Relaxed structures: P-3m1 Mg3Sb2(0001) on P63/mmc MoSe2(0001)

4 cells of Mg3Sb2(0001) on 7 of MoSe2(0001), with [2-1-10] along [5-4-10]; the film is strained by −4.0% and −4.0% in the plane and +2.5% along its normal. The learned potential PET-MAD placed the film on the substrate, for up to three pairs of terminations. DFT then relaxed up to 6 Å on each side of the interface, with the rest of the substrate held and the rest of the film rigid, and the same atoms of each slab alone.

The interface (48 Mg, 28 Mo, 32 Sb and 56 Se atoms), relaxed in r2SCAN+rVV10:
164
Lattice="-1.655 8.5995 0 -6.6199 -5.733 0 0 0 67.2" pbc="T T F"
Se -6.615 -1.911 7.048
Se -3.305 -1.911 7.048
Se -4.96 0.955 7.048
Se -1.65 0.955 7.048
Se -6.615 3.822 7.048
Se -3.305 3.822 7.048
Se -1.65 6.688 7.048
Mo -6.617 -3.823 8.703
Mo -4.962 -0.956 8.703
Mo -1.652 -0.956 8.703
Mo -6.617 1.91 8.703
Mo -3.307 1.91 8.703
Mo -4.962 4.777 8.703
Mo -1.652 4.777 8.703
Se -6.617 -1.912 10.352
Se -3.307 -1.912 10.352
Se -4.962 0.954 10.352
Se -1.653 0.954 10.352
Se -6.617 3.821 10.352
Se -3.308 3.821 10.352
Se -1.653 6.687 10.352
Se -6.62 -3.822 13.637
Se -4.965 -0.955 13.637
Se -1.655 -0.956 13.637
Se -6.62 1.911 13.637
Se -3.31 1.911 13.637
Se -4.965 4.777 13.637
Se -1.655 4.777 13.637
Mo -6.62 -1.911 15.296
Mo -3.31 -1.911 15.296
Mo -4.965 0.956 15.296
Mo -1.655 0.955 15.296
Mo -6.62 3.822 15.296
Mo -3.31 3.822 15.296
Mo -1.655 6.689 15.296
Se -6.62 -3.822 16.955
Se -4.965 -0.955 16.955
Se -1.655 -0.956 16.955
Se -6.62 1.911 16.955
Se -3.31 1.911 16.955
Se -4.965 4.777 16.955
Se -1.655 4.777 16.955
Se -6.62 -1.911 20.2
Se -3.31 -1.911 20.2
Se -4.965 0.956 20.2
Se -1.655 0.955 20.2
Se -6.62 3.822 20.2
Se -3.31 3.822 20.2
Se -1.655 6.689 20.2
Mo -6.62 -3.822 21.859
Mo -4.965 -0.955 21.859
Mo -1.655 -0.956 21.859
Mo -6.62 1.911 21.859
Mo -3.31 1.911 21.859
Mo -4.965 4.777 21.859
Mo -1.655 4.777 21.859
Se -6.62 -1.911 23.518
Se -3.31 -1.911 23.518
Se -4.965 0.956 23.518
Se -1.655 0.955 23.518
Se -6.62 3.822 23.518
Se -3.31 3.822 23.518
Se -1.655 6.689 23.518
Se -6.623 -3.816 26.743
Se -4.958 -0.955 26.714
Se -1.663 -0.945 26.723
Se -6.634 1.911 26.71
Se -3.314 1.927 26.712
Se -4.973 4.773 26.72
Se -1.649 4.781 26.718
Mo -6.611 -1.891 28.386
Mo -3.308 -1.919 28.375
Mo -4.97 0.961 28.36
Mo -1.677 0.968 28.386
Mo -6.618 3.805 28.387
Mo -3.312 3.837 28.374
Mo -1.665 6.683 28.374
Se -6.623 -3.816 30.034
Se -4.94 -0.936 30.032
Se -1.669 -0.942 30.047
Se -6.628 1.883 30.035
Se -3.339 1.935 30.031
Se -4.971 4.766 30.051
Se -1.644 4.787 30.053
Mg -3.343 -0.961 32.684
Mg -7.46 0.535 32.687
Mg -4.092 3.348 32.698
Mg -6.619 -3.803 32.774
Sb -5.833 -1.394 33.786
Sb -2.482 1.397 33.793
Sb -6.578 2.901 33.779
Sb -3.316 5.751 33.755
Mg -4.149 -3.35 35.423
Mg -0.825 -0.505 35.425
Mg -4.976 0.938 35.428
Mg -1.678 3.8 35.421
Sb -6.644 -3.878 37.141
Sb -3.332 -1.012 37.138
Sb -7.472 0.422 37.139
Sb -4.16 3.289 37.138
Mg -5.817 -1.493 38.219
Mg -2.507 1.374 38.219
Mg -6.644 2.807 38.219
Mg -3.334 5.674 38.219
Mg -6.641 -3.881 40.09
Mg -3.332 -1.015 40.09
Mg -7.469 0.419 40.09
Mg -4.159 3.285 40.09
Sb -5.815 -1.493 41.171
Sb -2.505 1.374 41.171
Sb -6.643 2.807 41.171
Sb -3.333 5.673 41.171
Mg -4.162 -3.403 42.844
Mg -0.852 -0.536 42.844
Mg -4.989 0.897 42.844
Mg -1.68 3.763 42.844
Sb -6.643 -3.882 44.518
Sb -3.333 -1.015 44.518
Sb -7.471 0.418 44.518
Sb -4.161 3.285 44.518
Mg -5.817 -1.493 45.599
Mg -2.507 1.374 45.599
Mg -6.644 2.807 45.599
Mg -3.334 5.674 45.599
Mg -6.641 -3.881 47.47
Mg -3.332 -1.015 47.47
Mg -7.469 0.419 47.47
Mg -4.159 3.285 47.47
Sb -5.815 -1.493 48.55
Sb -2.505 1.374 48.55
Sb -6.643 2.807 48.55
Sb -3.333 5.673 48.55
Mg -4.162 -3.403 50.224
Mg -0.852 -0.536 50.224
Mg -4.989 0.897 50.224
Mg -1.68 3.763 50.224
Sb -6.643 -3.882 51.898
Sb -3.333 -1.015 51.898
Sb -7.471 0.418 51.898
Sb -4.161 3.285 51.898
Mg -5.817 -1.493 52.978
Mg -2.507 1.374 52.978
Mg -6.644 2.807 52.978
Mg -3.334 5.674 52.978
Mg -6.641 -3.881 54.85
Mg -3.332 -1.015 54.85
Mg -7.469 0.419 54.85
Mg -4.159 3.285 54.85
Sb -5.815 -1.494 55.932
Sb -2.505 1.372 55.932
Sb -6.642 2.806 55.932
Sb -3.332 5.672 55.932
Mg -4.158 -3.404 57.564
Mg -0.848 -0.538 57.564
Mg -4.986 0.896 57.564
Mg -1.676 3.762 57.564
Sb -6.645 -3.88 59.293
Sb -3.335 -1.014 59.293
Sb -7.472 0.419 59.293
Sb -4.162 3.286 59.293
Mg -5.819 -1.491 60.204
Mg -2.509 1.375 60.204
Mg -6.646 2.809 60.204
Mg -3.337 5.675 60.204

The strained slab of P-3m1 Mg3Sb2(0001) alone (48 Mg and 32 Sb atoms), relaxed in r2SCAN+rVV10:
80
Lattice="-1.655 8.5995 0 -6.6199 -5.733 0 0 0 40.96" pbc="T T F"
Mg -6.628 -3.827 6.82
Mg -3.318 -0.961 6.82
Mg -7.456 0.473 6.82
Mg -4.146 3.339 6.82
Sb -5.8 -1.437 7.698
Sb -2.49 1.43 7.698
Sb -6.627 2.863 7.698
Sb -3.317 5.73 7.698
Mg -4.148 -3.358 9.424
Mg -0.838 -0.492 9.424
Mg -4.975 0.941 9.424
Mg -1.665 3.808 9.424
Sb -6.632 -3.841 11.083
Sb -3.322 -0.975 11.083
Sb -7.46 0.458 11.083
Sb -4.15 3.325 11.083
Mg -5.804 -1.45 12.164
Mg -2.495 1.416 12.164
Mg -6.632 2.849 12.164
Mg -3.322 5.716 12.164
Mg -6.629 -3.839 14.036
Mg -3.319 -0.973 14.036
Mg -7.457 0.461 14.036
Mg -4.147 3.327 14.036
Sb -5.803 -1.451 15.116
Sb -2.493 1.416 15.116
Sb -6.63 2.849 15.116
Sb -3.32 5.716 15.116
Mg -4.15 -3.361 16.79
Mg -0.84 -0.494 16.79
Mg -4.977 0.939 16.79
Mg -1.667 3.806 16.79
Sb -6.631 -3.84 18.463
Sb -3.321 -0.973 18.463
Sb -7.458 0.46 18.463
Sb -4.148 3.327 18.463
Mg -5.804 -1.45 19.544
Mg -2.495 1.416 19.544
Mg -6.632 2.849 19.544
Mg -3.322 5.716 19.544
Mg -6.629 -3.839 21.416
Mg -3.319 -0.973 21.416
Mg -7.457 0.461 21.416
Mg -4.147 3.327 21.416
Sb -5.803 -1.451 22.496
Sb -2.493 1.416 22.496
Sb -6.63 2.849 22.496
Sb -3.32 5.716 22.496
Mg -4.15 -3.361 24.169
Mg -0.84 -0.494 24.169
Mg -4.977 0.939 24.169
Mg -1.667 3.806 24.169
Sb -6.631 -3.84 25.843
Sb -3.321 -0.973 25.843
Sb -7.458 0.46 25.843
Sb -4.148 3.327 25.843
Mg -5.804 -1.45 26.924
Mg -2.495 1.416 26.924
Mg -6.632 2.849 26.924
Mg -3.322 5.716 26.924
Mg -6.629 -3.839 28.795
Mg -3.319 -0.973 28.795
Mg -7.457 0.461 28.795
Mg -4.147 3.327 28.795
Sb -5.802 -1.452 29.878
Sb -2.492 1.414 29.878
Sb -6.63 2.848 29.878
Sb -3.32 5.714 29.878
Mg -4.146 -3.362 31.509
Mg -0.836 -0.495 31.509
Mg -4.973 0.938 31.509
Mg -1.663 3.804 31.509
Sb -6.632 -3.838 33.238
Sb -3.323 -0.972 33.238
Sb -7.46 0.461 33.238
Sb -4.15 3.328 33.238
Mg -5.807 -1.449 34.149
Mg -2.497 1.417 34.149
Mg -6.634 2.851 34.149
Mg -3.324 5.717 34.149
